Relaxed structures from a DFT study of Ag at the Σ27 (115)[1-10] symmetric tilt grain boundary in fcc Cu

They can include metastable forms and reference structures, such as a clean host or a free molecule. Learned potentials proposed many of the starting structures, and made any amorphous part.

A periodic cell (AgCu215), relaxed in r2SCAN with the first 30 atoms held:
216
Lattice="7.5851 0 0 0 13.1378 0 0 0 24.9664" pbc="T T T"
Cu 0 7.559 0.283
Cu 2.528 7.559 0.283
Cu 5.057 7.559 0.283
Cu 1.264 2.945 0.716
Cu 3.793 2.945 0.716
Cu 6.321 2.945 0.716
Cu 1.264 5.498 1.005
Cu 3.793 5.498 1.005
Cu 6.321 5.498 1.005
Cu 0 10.713 0.956
Cu 2.528 10.713 0.956
Cu 5.057 10.713 0.956
Cu 1.264 12.79 1.396
Cu 3.793 12.79 1.396
Cu 6.321 12.79 1.396
Cu 1.264 6.221 23.57
Cu 3.793 6.221 23.57
Cu 6.321 6.221 23.57
Cu 0 4.144 24.01
Cu 2.528 4.144 24.01
Cu 5.057 4.144 24.01
Cu 1.264 12.067 23.961
Cu 3.793 12.067 23.961
Cu 6.321 12.067 23.961
Cu 1.264 9.514 24.25
Cu 3.793 9.514 24.25
Cu 6.321 9.514 24.25
Cu 0 0.99 24.683
Cu 2.528 0.99 24.683
Cu 5.057 0.99 24.683
Cu 1.262 8.715 2.038
Cu 3.79 8.715 2.037
Cu 6.318 8.715 2.038
Cu 0.003 1.589 2.286
Cu 2.531 1.589 2.285
Cu 5.061 1.589 2.285
Cu 2.526 4.088 2.632
Cu 5.055 4.088 2.632
Cu 7.583 4.087 2.632
Cu 2.523 6.679 3.008
Cu 5.051 6.68 3.008
Cu 7.579 6.678 3.008
Cu 1.263 10.967 3.083
Cu 3.791 10.967 3.081
Cu 6.319 10.967 3.083
Cu 1.266 0.125 3.814
Cu 3.794 0.126 3.81
Cu 6.323 0.125 3.814
Cu 1.262 2.538 4.229
Cu 3.79 2.539 4.227
Cu 6.319 2.538 4.229
Cu 2.524 9.143 4.18
Cu 5.049 9.143 4.18
Cu 7.579 9.141 4.179
Cu 1.257 4.978 4.598
Cu 3.785 4.978 4.598
Cu 6.313 4.977 4.598
Cu 1.252 7.338 5.243
Cu 3.78 7.339 5.245
Cu 6.307 7.338 5.243
Cu 2.529 11.616 5.151
Cu 5.05 11.615 5.151
Cu 7.582 11.613 5.151
Cu 2.529 0.896 5.804
Cu 5.048 0.895 5.804
Cu 7.581 0.895 5.808
Cu 2.521 3.286 6.228
Cu 5.045 3.286 6.228
Cu 7.575 3.288 6.227
Cu 1.257 9.857 6.254
Cu 3.782 9.864 6.266
Cu 6.307 9.857 6.254
Cu 2.514 5.672 6.663
Cu 5.04 5.672 6.663
Cu 7.569 5.673 6.662
Cu 1.27 12.352 7.21
Cu 3.786 12.357 7.244
Cu 6.301 12.352 7.21
Cu 2.511 8.088 7.332
Cu 5.038 8.088 7.332
Cu 7.567 8.086 7.328
Cu 1.267 1.613 7.846
Cu 6.296 1.612 7.847
Cu 3.781 1.581 7.877
Cu 1.248 4.034 8.231
Cu 3.775 4.019 8.235
Cu 6.302 4.034 8.231
Cu 7.571 10.536 8.33
Cu 2.509 10.569 8.355
Cu 5.046 10.569 8.355
Cu 1.242 6.436 8.662
Cu 3.77 6.435 8.664
Cu 6.297 6.436 8.662
Cu 1.245 8.709 9.423
Cu 3.772 8.722 9.422
Cu 6.3 8.71 9.422
Cu 2.57 13.006 9.51
Cu 4.993 13.005 9.51
Ag 7.575 13.012 9.527
Cu 2.507 2.474 9.841
Cu 5.044 2.474 9.841
Cu 7.568 2.529 9.849
Cu 2.504 4.965 10.179
Cu 5.031 4.965 10.179
Cu 7.56 4.982 10.183
Cu 1.263 10.896 10.542
Cu 3.777 10.947 10.514
Cu 6.291 10.897 10.541
Cu 1.248 6.879 11.102
Cu 3.773 6.879 11.097
Cu 6.297 6.88 11.102
Cu 3.778 1.107 11.498
Cu 1.263 1.154 11.556
Cu 6.293 1.153 11.555
Cu 2.511 8.934 11.576
Cu 5.031 8.934 11.575
Cu 7.564 8.927 11.579
Cu 3.767 3.631 11.761
Cu 1.239 3.655 11.774
Cu 6.296 3.654 11.774
Cu 2.507 12.196 12.211
Cu 5.045 12.196 12.21
Cu 7.569 12.187 12.235
Cu 2.513 5.572 12.792
Cu 5.035 5.572 12.792
Cu 7.566 5.579 12.796
Cu 1.242 10.211 13.194
Cu 3.769 10.22 13.19
Cu 6.296 10.211 13.194
Cu 2.505 2.493 13.48
Cu 5.032 2.492 13.479
Cu 7.561 2.495 13.484
Cu 1.251 7.633 13.517
Cu 3.778 7.636 13.513
Cu 6.305 7.633 13.518
Cu 1.246 0.398 13.908
Cu 3.773 0.398 13.889
Cu 6.301 0.398 13.908
Cu 1.247 4.469 14.575
Cu 3.775 4.467 14.576
Cu 6.302 4.469 14.575
Cu 2.502 11.578 14.766
Cu 5.03 11.579 14.766
Cu 7.559 11.575 14.771
Cu 2.514 9.082 15.117
Cu 5.04 9.082 15.118
Cu 7.57 9.079 15.119
Cu 2.518 6.5 15.52
Cu 5.045 6.5 15.52
Cu 7.574 6.499 15.521
Cu 1.242 2.197 15.606
Cu 3.771 2.196 15.601
Cu 6.298 2.197 15.605
Cu 1.235 13.03 16.313
Cu 3.764 13.032 16.306
Cu 6.292 13.031 16.313
Cu 2.514 4.017 16.699
Cu 5.042 4.017 16.699
Cu 7.57 4.018 16.699
Cu 1.246 10.624 16.721
Cu 3.774 10.627 16.719
Cu 6.302 10.625 16.721
Cu 1.256 8.195 17.095
Cu 3.784 8.197 17.095
Cu 6.311 8.196 17.095
Cu 2.509 1.525 17.67
Cu 5.035 1.525 17.67
Cu 7.565 1.525 17.671
Cu 1.258 5.834 17.732
Cu 3.786 5.834 17.731
Cu 6.314 5.834 17.732
Cu 2.51 12.252 18.307
Cu 5.036 12.252 18.307
Cu 7.565 12.251 18.308
Cu 2.519 9.871 18.728
Cu 5.047 9.871 18.728
Cu 7.575 9.87 18.728
Cu 1.253 3.289 18.751
Cu 3.781 3.289 18.751
Cu 6.31 3.289 18.751
Cu 2.527 7.488 19.158
Cu 5.055 7.488 19.158
Cu 7.584 7.487 19.158
Cu 1.249 0.768 19.746
Cu 3.777 0.768 19.746
Cu 6.306 0.768 19.746
Cu 2.527 5.068 19.802
Cu 5.055 5.068 19.802
Cu 7.583 5.068 19.802
Cu 1.254 11.548 20.37
Cu 3.782 11.549 20.37
Cu 6.31 11.548 20.37
Cu 1.262 9.115 20.733
Cu 3.79 9.115 20.733
Cu 6.319 9.115 20.732
Cu 2.521 2.572 20.808
Cu 5.05 2.572 20.808
Cu 7.578 2.572 20.807
Cu 1.27 6.704 21.15
Cu 3.799 6.704 21.151
Cu 6.327 6.704 21.15
Cu 1.263 4.408 21.878
Cu 3.792 4.408 21.878
Cu 6.32 4.408 21.878
Cu 2.521 0.109 21.972
Cu 5.049 0.109 21.972
Cu 7.578 0.109 21.971
Cu 2.525 10.656 22.335
Cu 5.054 10.656 22.335
Cu 7.582 10.656 22.335
Cu 0.004 8.161 22.679
Cu 2.533 8.161 22.679
Cu 5.061 8.161 22.679
Cu 1.261 2.151 22.938
Cu 3.79 2.151 22.938
Cu 6.318 2.151 22.938

A periodic cell (AgCu215), relaxed in r2SCAN with the first 30 atoms held:
216
Lattice="7.5851 0 0 0 13.1378 0 0 0 24.9664" pbc="T T T"
Cu 0 7.559 0.283
Cu 2.528 7.559 0.283
Cu 5.057 7.559 0.283
Cu 1.264 2.945 0.716
Cu 3.793 2.945 0.716
Cu 6.321 2.945 0.716
Cu 1.264 5.498 1.005
Cu 3.793 5.498 1.005
Cu 6.321 5.498 1.005
Cu 0 10.713 0.956
Cu 2.528 10.713 0.956
Cu 5.057 10.713 0.956
Cu 1.264 12.79 1.396
Cu 3.793 12.79 1.396
Cu 6.321 12.79 1.396
Cu 1.264 6.221 23.57
Cu 3.793 6.221 23.57
Cu 6.321 6.221 23.57
Cu 0 4.144 24.01
Cu 2.528 4.144 24.01
Cu 5.057 4.144 24.01
Cu 1.264 12.067 23.961
Cu 3.793 12.067 23.961
Cu 6.321 12.067 23.961
Cu 1.264 9.514 24.25
Cu 3.793 9.514 24.25
Cu 6.321 9.514 24.25
Cu 0 0.99 24.683
Cu 2.528 0.99 24.683
Cu 5.057 0.99 24.683
Cu 1.262 8.723 2.022
Cu 3.79 8.723 2.022
Cu 6.319 8.722 2.022
Cu 0.003 1.597 2.284
Cu 2.531 1.597 2.284
Cu 5.06 1.597 2.285
Cu 2.526 4.098 2.634
Cu 5.055 4.098 2.634
Cu 7.584 4.098 2.634
Cu 2.523 6.688 3.001
Cu 5.051 6.687 3.001
Cu 7.58 6.687 3.001
Cu 1.263 10.976 3.08
Cu 3.791 10.976 3.079
Cu 6.32 10.976 3.079
Cu 1.266 0.14 3.806
Cu 3.793 0.14 3.805
Cu 6.323 0.14 3.805
Cu 2.523 9.14 4.149
Cu 5.051 9.14 4.149
Cu 7.579 9.14 4.149
Cu 1.262 2.561 4.228
Cu 3.79 2.561 4.227
Cu 6.32 2.561 4.227
Cu 1.257 4.998 4.605
Cu 3.785 4.998 4.604
Cu 6.314 4.998 4.604
Cu 2.525 11.635 5.139
Cu 5.053 11.635 5.137
Cu 7.582 11.635 5.139
Cu 1.252 7.353 5.238
Cu 3.78 7.353 5.238
Cu 6.309 7.353 5.238
Cu 2.523 0.936 5.785
Cu 5.052 0.936 5.779
Cu 7.581 0.936 5.785
Cu 2.518 3.326 6.234
Cu 5.047 3.327 6.229
Cu 7.576 3.326 6.234
Cu 1.254 9.861 6.205
Cu 3.783 9.861 6.206
Cu 6.311 9.861 6.205
Cu 2.513 5.708 6.68
Cu 5.041 5.708 6.678
Cu 7.57 5.708 6.68
Cu 1.257 12.405 7.179
Cu 3.789 12.405 7.181
Cu 6.309 12.405 7.18
Cu 2.511 8.115 7.322
Cu 5.039 8.115 7.321
Cu 7.568 8.115 7.322
Cu 1.252 1.652 7.839
Cu 3.785 1.651 7.828
Cu 6.304 1.651 7.829
Cu 3.779 4.084 8.248
Cu 6.298 4.084 8.248
Cu 1.246 4.086 8.251
Cu 2.514 10.601 8.257
Cu 5.043 10.602 8.26
Cu 7.571 10.601 8.257
Cu 1.241 6.492 8.691
Cu 3.771 6.489 8.689
Cu 6.296 6.488 8.689
Cu 2.536 13.065 9.312
Cu 7.551 13.065 9.312
Cu 1.245 8.802 9.392
Cu 3.772 8.798 9.39
Cu 6.302 8.798 9.39
Cu 5.044 13.08 9.365
Cu 2.536 2.533 9.803
Cu 5.039 2.496 9.83
Cu 7.543 2.532 9.804
Cu 2.506 5.029 10.219
Cu 5.031 5.016 10.222
Cu 7.557 5.029 10.219
Cu 1.247 11.111 10.379
Cu 3.774 11.1 10.374
Cu 6.305 11.1 10.375
Cu 1.246 7.001 11.112
Cu 3.776 7.001 11.109
Cu 6.301 7.001 11.109
Ag 1.249 0.963 11.435
Cu 3.826 0.972 11.427
Cu 6.256 0.971 11.427
Cu 2.507 9.119 11.504
Cu 5.035 9.116 11.5
Cu 7.564 9.119 11.504
Cu 3.764 3.584 11.75
Cu 6.3 3.585 11.75
Cu 1.24 3.637 11.767
Cu 2.531 11.976 12.295
Cu 5.04 12.028 12.258
Cu 7.548 11.977 12.295
Cu 2.517 5.573 12.742
Cu 5.04 5.562 12.733
Cu 7.563 5.574 12.742
Cu 1.241 10.087 13.316
Cu 3.776 10.09 13.311
Cu 6.291 10.091 13.31
Cu 5.033 2.401 13.427
Cu 2.506 2.428 13.46
Cu 7.559 2.428 13.458
Cu 1.251 7.59 13.536
Cu 3.781 7.592 13.533
Cu 6.305 7.593 13.533
Cu 1.245 0.314 13.939
Cu 3.769 0.327 13.865
Cu 6.307 0.327 13.865
Cu 1.248 4.427 14.509
Cu 3.779 4.42 14.505
Cu 6.301 4.42 14.505
Cu 2.506 11.518 14.819
Cu 5.031 11.533 14.804
Cu 7.557 11.518 14.819
Cu 2.514 8.998 15.189
Cu 5.041 9.002 15.19
Cu 7.568 8.998 15.189
Cu 2.519 6.434 15.531
Cu 5.046 6.434 15.532
Cu 7.573 6.434 15.532
Cu 1.241 2.159 15.582
Cu 3.774 2.155 15.566
Cu 6.294 2.156 15.566
Cu 1.237 12.996 16.332
Cu 3.765 13.005 16.307
Cu 6.295 13.005 16.307
Cu 2.516 3.992 16.65
Cu 7.568 3.992 16.65
Cu 5.042 3.991 16.651
Cu 1.247 10.579 16.755
Cu 3.778 10.586 16.752
Cu 6.301 10.587 16.752
Cu 1.254 8.141 17.139
Cu 3.784 8.145 17.14
Cu 6.311 8.146 17.141
Cu 2.511 1.509 17.654
Cu 5.037 1.51 17.651
Cu 7.562 1.509 17.655
Cu 1.258 5.781 17.748
Cu 3.787 5.783 17.749
Cu 6.314 5.783 17.748
Cu 2.513 12.229 18.312
Cu 5.039 12.233 18.307
Cu 7.563 12.229 18.313
Cu 1.254 3.279 18.722
Cu 3.782 3.28 18.724
Cu 6.31 3.28 18.724
Cu 2.52 9.842 18.751
Cu 5.047 9.846 18.752
Cu 7.575 9.842 18.751
Cu 2.526 7.452 19.181
Cu 5.055 7.454 19.181
Cu 7.584 7.452 19.181
Cu 1.25 0.756 19.732
Cu 3.779 0.757 19.734
Cu 6.306 0.757 19.734
Cu 2.526 5.038 19.82
Cu 5.055 5.039 19.82
Cu 7.583 5.038 19.82
Cu 1.255 11.536 20.372
Cu 3.784 11.537 20.373
Cu 6.311 11.537 20.373
Cu 1.262 9.098 20.747
Cu 3.791 9.099 20.747
Cu 6.319 9.099 20.747
Cu 2.521 2.563 20.793
Cu 5.05 2.564 20.794
Cu 7.579 2.563 20.793
Cu 1.27 6.685 21.164
Cu 3.798 6.685 21.164
Cu 6.327 6.685 21.164
Cu 1.263 4.391 21.887
Cu 3.792 4.391 21.887
Cu 6.32 4.391 21.887
Cu 2.521 0.102 21.963
Cu 5.05 0.102 21.965
Cu 7.578 0.102 21.963
Cu 2.526 10.653 22.338
Cu 5.054 10.652 22.338
Cu 7.582 10.653 22.337
Cu 0.004 8.155 22.685
Cu 2.532 8.155 22.686
Cu 5.061 8.155 22.685
Cu 1.262 2.14 22.931
Cu 3.79 2.141 22.931
Cu 6.319 2.141 22.931

A periodic cell (AgCu215), relaxed in r2SCAN with the first 30 atoms held:
216
Lattice="7.5851 0 0 0 13.1378 0 0 0 24.9664" pbc="T T T"
Cu 0 7.559 0.283
Cu 2.528 7.559 0.283
Cu 5.057 7.559 0.283
Cu 1.264 2.945 0.716
Cu 3.793 2.945 0.716
Cu 6.321 2.945 0.716
Cu 1.264 5.498 1.005
Cu 3.793 5.498 1.005
Cu 6.321 5.498 1.005
Cu 0 10.713 0.956
Cu 2.528 10.713 0.956
Cu 5.057 10.713 0.956
Cu 1.264 12.79 1.396
Cu 3.793 12.79 1.396
Cu 6.321 12.79 1.396
Cu 1.264 6.221 23.57
Cu 3.793 6.221 23.57
Cu 6.321 6.221 23.57
Cu 0 4.144 24.01
Cu 2.528 4.144 24.01
Cu 5.057 4.144 24.01
Cu 1.264 12.067 23.961
Cu 3.793 12.067 23.961
Cu 6.321 12.067 23.961
Cu 1.264 9.514 24.25
Cu 3.793 9.514 24.25
Cu 6.321 9.514 24.25
Cu 0 0.99 24.683
Cu 2.528 0.99 24.683
Cu 5.057 0.99 24.683
Cu 1.262 8.721 2.023
Cu 3.79 8.721 2.022
Cu 6.319 8.721 2.022
Cu 0.004 1.589 2.286
Cu 2.532 1.589 2.285
Cu 5.06 1.589 2.286
Cu 2.526 4.088 2.631
Cu 5.055 4.088 2.631
Cu 7.583 4.088 2.631
Cu 2.523 6.68 3
Cu 5.051 6.681 2.999
Cu 7.579 6.68 3
Cu 1.263 10.971 3.09
Cu 3.791 10.973 3.089
Cu 6.321 10.972 3.089
Cu 1.267 0.127 3.815
Cu 3.794 0.129 3.815
Cu 6.325 0.129 3.815
Cu 5.051 9.132 4.149
Cu 1.262 2.539 4.23
Cu 3.79 2.542 4.229
Cu 6.319 2.542 4.229
Cu 2.523 9.13 4.152
Cu 7.579 9.13 4.152
Cu 1.257 4.977 4.596
Cu 3.786 4.981 4.596
Cu 6.313 4.981 4.596
Cu 1.252 7.334 5.234
Cu 3.782 7.338 5.237
Cu 6.306 7.338 5.236
Cu 2.525 11.625 5.168
Cu 5.054 11.629 5.162
Cu 7.583 11.625 5.168
Cu 2.524 0.901 5.808
Cu 5.053 0.908 5.804
Cu 7.582 0.901 5.808
Cu 2.519 3.292 6.229
Cu 5.047 3.299 6.228
Cu 7.575 3.291 6.229
Cu 1.254 9.834 6.207
Cu 3.789 9.84 6.208
Cu 6.304 9.84 6.208
Cu 2.515 5.674 6.661
Cu 5.041 5.684 6.668
Cu 7.567 5.674 6.661
Cu 3.789 12.383 7.241
Cu 6.311 12.383 7.241
Cu 2.514 8.083 7.318
Cu 5.039 8.097 7.335
Cu 7.564 8.083 7.318
Cu 1.257 12.372 7.252
Cu 1.253 1.612 7.858
Cu 3.785 1.617 7.857
Cu 6.305 1.617 7.857
Cu 1.246 4.033 8.235
Cu 3.775 4.043 8.235
Cu 6.303 4.043 8.235
Cu 2.538 10.533 8.247
Cu 7.549 10.533 8.247
Cu 5.043 10.565 8.3
Cu 1.241 6.428 8.656
Cu 3.769 6.453 8.671
Cu 6.299 6.453 8.671
Cu 1.244 8.69 9.396
Cu 3.769 8.746 9.424
Cu 6.304 8.746 9.424
Cu 2.545 13.108 9.43
Cu 7.546 13.109 9.429
Cu 5.046 13.049 9.468
Cu 2.511 2.493 9.839
Cu 5.04 2.484 9.837
Cu 7.568 2.493 9.839
Cu 2.505 4.977 10.187
Cu 5.032 4.976 10.185
Cu 7.559 4.977 10.187
Ag 1.249 11.032 10.459
Cu 3.82 11.013 10.467
Cu 6.263 11.012 10.467
Cu 1.244 6.891 11.096
Cu 3.78 6.9 11.098
Cu 6.295 6.9 11.098
Cu 1.249 1.07 11.478
Cu 3.779 1.089 11.486
Cu 6.305 1.089 11.486
Cu 2.516 8.934 11.583
Cu 7.554 8.936 11.582
Cu 5.035 8.981 11.556
Cu 1.239 3.619 11.754
Cu 3.768 3.622 11.754
Cu 6.296 3.622 11.754
Cu 5.04 12.18 12.242
Cu 2.548 12.198 12.295
Cu 7.533 12.198 12.295
Cu 2.511 5.562 12.773
Cu 5.038 5.56 12.775
Cu 7.566 5.562 12.773
Cu 1.24 10.194 13.227
Cu 3.769 10.198 13.213
Cu 6.297 10.199 13.213
Cu 2.505 2.486 13.468
Cu 5.033 2.496 13.472
Cu 7.561 2.486 13.468
Cu 1.25 7.62 13.518
Cu 3.78 7.625 13.515
Cu 6.305 7.624 13.516
Cu 1.245 0.407 13.908
Cu 3.783 0.413 13.913
Cu 6.292 0.413 13.913
Cu 1.246 4.469 14.562
Cu 3.774 4.471 14.565
Cu 6.305 4.471 14.565
Cu 2.504 11.579 14.784
Cu 5.03 11.578 14.775
Cu 7.557 11.579 14.784
Cu 2.514 9.07 15.128
Cu 5.041 9.072 15.127
Cu 7.568 9.07 15.129
Cu 2.517 6.495 15.525
Cu 5.045 6.496 15.524
Cu 7.574 6.495 15.525
Cu 1.242 2.204 15.601
Cu 3.77 2.205 15.603
Cu 6.299 2.205 15.603
Cu 1.236 13.037 16.316
Cu 3.766 13.037 16.316
Cu 6.291 13.037 16.316
Cu 2.513 4.025 16.693
Cu 5.042 4.026 16.693
Cu 7.571 4.025 16.693
Cu 1.246 10.625 16.727
Cu 3.776 10.625 16.727
Cu 6.301 10.625 16.727
Cu 1.255 8.195 17.102
Cu 3.783 8.195 17.103
Cu 6.311 8.195 17.103
Cu 2.508 1.531 17.67
Cu 5.036 1.531 17.671
Cu 7.565 1.53 17.67
Cu 1.258 5.834 17.738
Cu 3.786 5.835 17.738
Cu 6.315 5.835 17.738
Cu 2.509 12.255 18.309
Cu 5.037 12.254 18.31
Cu 7.566 12.254 18.309
Cu 1.253 3.295 18.747
Cu 3.781 3.295 18.747
Cu 6.31 3.295 18.747
Cu 2.519 9.873 18.733
Cu 5.047 9.872 18.734
Cu 7.575 9.872 18.733
Cu 2.527 7.489 19.163
Cu 5.055 7.489 19.163
Cu 7.584 7.489 19.163
Cu 1.249 0.77 19.745
Cu 3.777 0.77 19.746
Cu 6.306 0.77 19.746
Cu 2.527 5.069 19.807
Cu 5.055 5.069 19.807
Cu 7.583 5.069 19.806
Cu 1.254 11.55 20.371
Cu 3.782 11.55 20.372
Cu 6.311 11.55 20.372
Cu 1.262 9.116 20.736
Cu 3.79 9.116 20.736
Cu 6.319 9.116 20.736
Cu 2.522 2.575 20.805
Cu 5.05 2.575 20.805
Cu 7.578 2.575 20.805
Cu 1.27 6.705 21.153
Cu 3.799 6.705 21.153
Cu 6.327 6.705 21.153
Cu 1.264 4.408 21.88
Cu 3.792 4.408 21.88
Cu 6.32 4.408 21.88
Cu 2.521 0.11 21.971
Cu 5.049 0.11 21.971
Cu 7.578 0.11 21.971
Cu 2.525 10.657 22.336
Cu 5.054 10.657 22.335
Cu 7.582 10.657 22.335
Cu 0.004 8.161 22.68
Cu 2.533 8.161 22.681
Cu 5.061 8.161 22.68
Cu 1.262 2.151 22.937
Cu 3.79 2.151 22.937
Cu 6.318 2.151 22.937

A periodic cell (AgCu215), relaxed in r2SCAN with the first 30 atoms held:
216
Lattice="7.5851 0 0 0 13.1378 0 0 0 24.9664" pbc="T T T"
Cu 0 7.559 0.283
Cu 2.528 7.559 0.283
Cu 5.057 7.559 0.283
Cu 1.264 2.945 0.716
Cu 3.793 2.945 0.716
Cu 6.321 2.945 0.716
Cu 1.264 5.498 1.005
Cu 3.793 5.498 1.005
Cu 6.321 5.498 1.005
Cu 0 10.713 0.956
Cu 2.528 10.713 0.956
Cu 5.057 10.713 0.956
Cu 1.264 12.79 1.396
Cu 3.793 12.79 1.396
Cu 6.321 12.79 1.396
Cu 1.264 6.221 23.57
Cu 3.793 6.221 23.57
Cu 6.321 6.221 23.57
Cu 0 4.144 24.01
Cu 2.528 4.144 24.01
Cu 5.057 4.144 24.01
Cu 1.264 12.067 23.961
Cu 3.793 12.067 23.961
Cu 6.321 12.067 23.961
Cu 1.264 9.514 24.25
Cu 3.793 9.514 24.25
Cu 6.321 9.514 24.25
Cu 0 0.99 24.683
Cu 2.528 0.99 24.683
Cu 5.057 0.99 24.683
Cu 1.262 8.721 2.031
Cu 3.79 8.721 2.031
Cu 6.318 8.721 2.031
Cu 0.002 1.593 2.286
Cu 2.53 1.593 2.284
Cu 5.06 1.593 2.285
Cu 2.525 4.092 2.632
Cu 5.055 4.093 2.633
Cu 7.583 4.092 2.633
Cu 2.522 6.684 3.002
Cu 5.051 6.685 3.003
Cu 7.579 6.684 3.003
Cu 1.262 10.975 3.086
Cu 3.791 10.974 3.085
Cu 6.319 10.975 3.086
Cu 1.264 0.133 3.811
Cu 3.792 0.132 3.806
Cu 6.321 0.133 3.811
Cu 1.26 2.55 4.23
Cu 3.789 2.55 4.223
Cu 6.319 2.55 4.23
Cu 2.522 9.147 4.167
Cu 5.049 9.147 4.167
Cu 7.578 9.146 4.167
Cu 1.256 4.988 4.6
Cu 3.785 4.989 4.597
Cu 6.314 4.988 4.601
Cu 1.251 7.348 5.237
Cu 3.779 7.349 5.236
Cu 6.307 7.347 5.236
Cu 2.525 11.632 5.157
Cu 5.051 11.632 5.157
Cu 7.58 11.631 5.156
Cu 2.529 0.914 5.791
Cu 5.043 0.914 5.791
Cu 7.579 0.914 5.797
Cu 2.523 3.308 6.226
Cu 5.04 3.308 6.226
Cu 7.574 3.306 6.238
Cu 1.253 9.864 6.234
Cu 3.781 9.866 6.236
Cu 6.308 9.863 6.234
Cu 2.514 5.695 6.666
Cu 5.037 5.695 6.666
Cu 7.568 5.695 6.669
Cu 1.256 12.387 7.226
Cu 3.783 12.395 7.236
Cu 6.31 12.387 7.226
Cu 2.51 8.102 7.323
Cu 5.037 8.102 7.323
Cu 7.566 8.103 7.323
Cu 1.285 1.618 7.82
Cu 6.271 1.617 7.818
Cu 3.778 1.62 7.864
Cu 1.266 4.083 8.224
Cu 3.773 4.054 8.248
Cu 6.28 4.083 8.224
Cu 2.512 10.588 8.302
Cu 5.041 10.589 8.302
Cu 7.569 10.582 8.3
Cu 1.243 6.47 8.678
Cu 3.768 6.46 8.677
Cu 6.293 6.47 8.678
Cu 1.243 8.764 9.4
Cu 3.771 8.762 9.398
Cu 6.299 8.764 9.4
Cu 7.571 12.977 9.44
Cu 2.51 13.06 9.46
Cu 5.046 13.06 9.46
Cu 2.551 2.496 9.87
Cu 4.992 2.496 9.87
Ag 7.564 2.474 9.874
Cu 2.501 4.997 10.215
Cu 5.031 4.997 10.215
Cu 7.558 5.047 10.231
Cu 1.25 11.018 10.443
Cu 3.775 11.031 10.431
Cu 6.299 11.018 10.443
Cu 1.252 6.961 11.104
Cu 3.772 6.954 11.097
Cu 6.291 6.962 11.105
Cu 1.284 1.02 11.535
Cu 3.775 1.043 11.492
Cu 6.265 1.019 11.536
Cu 2.508 9.045 11.532
Cu 5.031 9.045 11.532
Cu 7.562 9.039 11.533
Cu 3.766 3.645 11.806
Cu 1.254 3.684 11.846
Cu 6.277 3.684 11.845
Cu 2.514 12.11 12.235
Cu 5.033 12.109 12.235
Cu 7.566 12.12 12.23
Cu 2.515 5.625 12.79
Cu 5.032 5.625 12.79
Cu 7.566 5.632 12.793
Cu 1.238 10.185 13.242
Cu 3.767 10.182 13.247
Cu 6.296 10.185 13.242
Cu 7.559 2.396 13.441
Cu 2.505 2.401 13.453
Cu 5.029 2.401 13.453
Cu 1.25 7.667 13.508
Cu 3.778 7.667 13.505
Cu 6.305 7.668 13.508
Cu 1.243 0.329 13.911
Cu 3.771 0.332 13.897
Cu 6.3 0.329 13.911
Cu 1.246 4.412 14.511
Cu 3.774 4.412 14.514
Cu 6.303 4.412 14.511
Cu 2.502 11.543 14.808
Cu 5.029 11.543 14.808
Cu 7.558 11.541 14.809
Cu 2.512 9.051 15.154
Cu 5.04 9.051 15.154
Cu 7.568 9.051 15.153
Cu 2.517 6.459 15.494
Cu 5.045 6.459 15.494
Cu 7.573 6.459 15.494
Cu 1.239 2.163 15.583
Cu 3.769 2.162 15.585
Cu 6.298 2.163 15.583
Cu 1.235 13.01 16.328
Cu 3.764 13.011 16.323
Cu 6.292 13.01 16.328
Cu 2.512 4.001 16.655
Cu 5.041 4.001 16.655
Cu 7.569 4.002 16.655
Cu 1.246 10.599 16.75
Cu 3.774 10.6 16.75
Cu 6.302 10.599 16.75
Cu 1.254 8.161 17.107
Cu 3.782 8.161 17.107
Cu 6.311 8.161 17.107
Cu 2.507 1.516 17.664
Cu 5.036 1.516 17.664
Cu 7.564 1.517 17.664
Cu 1.257 5.803 17.726
Cu 3.785 5.803 17.726
Cu 6.314 5.803 17.726
Cu 2.509 12.238 18.318
Cu 5.036 12.238 18.319
Cu 7.565 12.238 18.32
Cu 1.252 3.29 18.725
Cu 3.781 3.29 18.726
Cu 6.309 3.29 18.726
Cu 2.518 9.851 18.745
Cu 5.046 9.851 18.745
Cu 7.574 9.851 18.744
Cu 2.526 7.465 19.162
Cu 5.054 7.465 19.163
Cu 7.582 7.465 19.163
Cu 1.249 0.763 19.742
Cu 3.777 0.763 19.742
Cu 6.306 0.763 19.742
Cu 2.525 5.054 19.806
Cu 5.054 5.054 19.806
Cu 7.582 5.054 19.806
Cu 1.254 11.54 20.376
Cu 3.782 11.541 20.377
Cu 6.31 11.541 20.377
Cu 1.261 9.103 20.741
Cu 3.789 9.103 20.741
Cu 6.318 9.103 20.741
Cu 2.521 2.573 20.794
Cu 5.05 2.573 20.793
Cu 7.578 2.573 20.793
Cu 1.269 6.694 21.155
Cu 3.798 6.694 21.155
Cu 6.326 6.694 21.155
Cu 1.263 4.401 21.881
Cu 3.791 4.401 21.881
Cu 6.32 4.401 21.881
Cu 2.521 0.106 21.968
Cu 5.049 0.106 21.968
Cu 7.578 0.106 21.968
Cu 2.525 10.652 22.339
Cu 5.053 10.651 22.338
Cu 7.582 10.652 22.338
Cu 0.004 8.156 22.683
Cu 2.532 8.156 22.683
Cu 5.061 8.156 22.683
Cu 1.261 2.147 22.931
Cu 3.79 2.147 22.931
Cu 6.318 2.147 22.931
